Relaxed point defects in NiCo3Si4 (R3)

Each is one defect in a periodic cell, named by the atoms that it adds and removes. Nearby atoms may have rearranged, and its site needn't be the most stable one. Unless it was free, the lattice is the bulk crystal's, which may come from another functional.

As in place of one Co atom (AsCo26Ni9Si36), relaxed in r2SCAN:
72
Lattice="3.1058 -5.3794 -7.6403 3.1058 5.3794 -7.6403 6.2116 0 7.6403" pbc="T T T"
Ni 6.204 -0.046 -14.109
Si 5.602 -1.487 -12.305
Si 5.267 1.222 -12.304
Si 7.737 0.11 -12.237
Co 6.825 1.469 -10.555
Co 7.128 -1.316 -10.541
Co 4.641 -0.158 -10.543
Si 5.25 -2.365 -9.809
Si 8.704 0.343 -9.795
Si 4.645 2.02 -9.764
Si 6.246 0.036 -8.852
Co 4.613 -3.69 -7.957
Co 6.89 -2.138 -8.041
Co 10.204 0.484 -8.049
Co 4.001 0.568 -8.026
Co 7.745 1.648 -8.021
Co 3.743 3.246 -8.006
Si 4.756 -1.422 -7.491
Si 8.368 -0.551 -7.235
Si 5.61 2.153 -7.219
Ni 6.241 0.04 -6.501
Si 6.431 -3.623 -6.341
Si 3.103 1.781 -6.288
Si 9.305 1.782 -6.305
As 4.134 -2.897 -5.644
Co 7.786 -1.955 -5.477
Co 3.786 -0.464 -5.474
Co 9.979 -0.368 -5.479
Co 7.145 2.314 -5.46
Co 4.639 3.377 -5.452
Si 7.819 0.226 -4.686
Si 5.254 1.253 -4.678
Si 5.77 -1.269 -4.617
Ni 6.179 -3.578 -3.997
Ni 3.098 1.753 -3.966
Ni 9.328 1.806 -3.963
Si 9.337 -1.8 -3.752
Si 6.216 3.578 -3.74
Si 3.007 -1.746 -3.63
Co 7.169 -1.269 -2.895
Co 4.634 -0.154 -2.92
Co 6.865 1.438 -2.922
Si 7.74 -3.387 -2.169
Si 5.23 -2.332 -2.168
Si 2.491 0.347 -2.108
Si 8.722 0.351 -2.148
Si 4.672 1.987 -2.143
Si 8.352 3.034 -2.135
Ni 9.3 -1.802 -1.437
Ni 6.212 3.577 -1.417
Ni 3.092 -1.765 -1.337
Si 6.216 0.005 -1.199
Co 6.823 -2.136 -0.407
Co 4.042 0.493 -0.395
Co 7.761 1.624 -0.377
Si 8.591 -3.329 0.285
Si 4.661 -1.588 0.428
Si 8.36 -0.567 0.4
Si 5.655 2.134 0.386
Si 7.764 3.778 0.403
Si 2.13 -0.521 0.455
Ni 6.216 -0.009 1.14
Co 7.754 -1.995 2.146
Co 3.737 -0.345 2.184
Co 7.14 2.283 2.171
Si 7.761 0.181 2.947
Si 5.601 -1.446 2.956
Si 5.269 1.234 2.979
Co 7.097 -1.264 4.726
Co 4.637 -0.162 4.718
Co 6.861 1.417 4.73
Si 6.194 -0.009 6.456

As in place of one Ni atom (AsCo27Ni8Si36), relaxed in r2SCAN:
72
Lattice="3.1058 -5.3794 -7.6403 3.1058 5.3794 -7.6403 6.2116 0 7.6403" pbc="T T T"
As 6.215 0.002 -13.95
Si 5.534 -1.577 -12.156
Si 7.923 0.201 -12.156
Si 5.188 1.381 -12.156
Co 7.149 -1.294 -10.54
Co 4.625 -0.158 -10.54
Co 6.871 1.459 -10.541
Si 5.265 -2.347 -9.751
Si 8.724 0.354 -9.751
Si 4.656 1.999 -9.751
Si 6.215 0.002 -8.835
Co 4.662 -3.756 -8.04
Co 6.863 -2.146 -8.018
Co 4.03 0.515 -8.018
Co 10.246 0.536 -8.04
Co 7.752 1.637 -8.018
Co 3.737 3.226 -8.04
Si 4.67 -1.587 -7.234
Si 8.363 -0.541 -7.234
Si 5.611 2.134 -7.234
Ni 6.215 0.002 -6.51
Si 6.203 -3.603 -6.305
Si 3.099 1.815 -6.305
Si 9.343 1.794 -6.305
Co 3.995 -3.121 -5.483
Co 7.739 -1.949 -5.486
Co 10.028 -0.359 -5.483
Co 3.764 -0.342 -5.486
Co 7.143 2.297 -5.486
Co 4.621 3.486 -5.483
Si 5.608 -1.452 -4.707
Si 7.778 0.203 -4.707
Si 5.259 1.255 -4.707
Ni 6.247 -3.546 -3.957
Ni 3.127 1.748 -3.957
Ni 9.271 1.804 -3.957
Si 3.121 -1.766 -3.761
Si 9.293 -1.794 -3.761
Si 6.232 3.566 -3.761
Co 7.131 -1.27 -2.946
Co 4.656 -0.156 -2.946
Co 6.858 1.431 -2.946
Si 7.778 -3.364 -2.156
Si 2.519 0.331 -2.156
Si 8.348 3.039 -2.156
Si 5.264 -2.328 -2.143
Si 8.709 0.343 -2.143
Si 4.673 1.991 -2.143
Ni 3.122 -1.804 -1.44
Ni 9.326 -1.774 -1.44
Ni 6.197 3.584 -1.44
Si 6.215 0.002 -1.221
Co 6.845 -2.121 -0.401
Co 4.062 0.518 -0.401
Co 7.739 1.609 -0.401
Si 8.72 -3.145 0.328
Si 2.238 -0.594 0.328
Si 7.688 3.745 0.329
Si 4.677 -1.59 0.399
Si 8.362 -0.534 0.399
Si 5.606 2.129 0.399
Ni 6.215 0.002 1.125
Co 7.754 -1.936 2.156
Co 3.768 -0.362 2.156
Co 7.124 2.303 2.156
Si 5.615 -1.444 2.941
Si 7.768 0.205 2.941
Si 5.263 1.245 2.941
Co 7.13 -1.288 4.701
Co 4.64 -0.146 4.701
Co 6.875 1.44 4.701
Si 6.215 0.002 6.409

As in place of one Si atom (AsCo27Ni9Si35), relaxed in r2SCAN:
72
Lattice="3.1058 -5.3794 -7.6403 3.1058 5.3794 -7.6403 6.2116 0 7.6403" pbc="T T T"
Ni 6.212 0 -14.151
Si 5.614 -1.46 -12.332
Si 7.775 0.213 -12.332
Si 5.246 1.248 -12.332
Co 7.138 -1.296 -10.58
Co 4.626 -0.154 -10.58
Co 6.871 1.45 -10.58
Si 5.24 -2.387 -9.809
Si 8.765 0.352 -9.809
Si 4.63 2.035 -9.809
As 6.212 0 -8.852
Co 4.641 -3.742 -8.024
Co 6.86 -2.159 -8.016
Co 4.017 0.518 -8.016
Co 10.237 0.511 -8.024
Co 7.758 1.641 -8.016
Co 3.757 3.231 -8.024
Si 4.635 -1.609 -7.199
Si 8.393 -0.561 -7.199
Si 5.607 2.17 -7.199
Ni 6.212 0 -6.48
Si 6.211 -3.587 -6.301
Si 3.105 1.794 -6.301
Si 9.319 1.793 -6.301
Co 4.017 -3.081 -5.466
Co 7.749 -1.949 -5.47
Co 3.756 -0.357 -5.47
Co 9.977 -0.36 -5.466
Co 7.131 2.305 -5.47
Co 4.64 3.441 -5.466
Si 5.611 -1.454 -4.681
Si 7.771 0.207 -4.681
Si 5.253 1.247 -4.681
Ni 6.22 -3.58 -3.97
Ni 3.107 1.782 -3.97
Ni 9.308 1.797 -3.97
Si 3.101 -1.786 -3.752
Si 9.314 -1.8 -3.752
Si 6.22 3.587 -3.752
Co 7.131 -1.284 -2.926
Co 4.64 -0.154 -2.926
Co 6.864 1.438 -2.926
Si 7.778 -3.374 -2.142
Si 5.253 -2.336 -2.137
Si 2.506 0.331 -2.142
Si 8.714 0.338 -2.137
Si 4.668 1.998 -2.137
Si 8.351 3.044 -2.142
Ni 3.102 -1.8 -1.413
Ni 9.326 -1.793 -1.413
Ni 6.208 3.593 -1.413
Si 6.212 0 -1.208
Co 6.866 -2.149 -0.382
Co 4.023 0.507 -0.382
Co 7.745 1.641 -0.382
Si 8.715 -3.252 0.406
Si 4.666 -1.585 0.404
Si 2.144 -0.542 0.406
Si 8.357 -0.546 0.404
Si 5.611 2.131 0.404
Si 7.776 3.794 0.406
Ni 6.212 0 1.124
Co 7.746 -1.947 2.163
Co 3.758 -0.355 2.163
Co 7.131 2.302 2.163
Si 5.612 -1.451 2.944
Si 7.768 0.206 2.944
Si 5.255 1.245 2.944
Co 7.121 -1.272 4.704
Co 4.656 -0.151 4.704
Co 6.859 1.423 4.704
Si 6.212 0 6.434
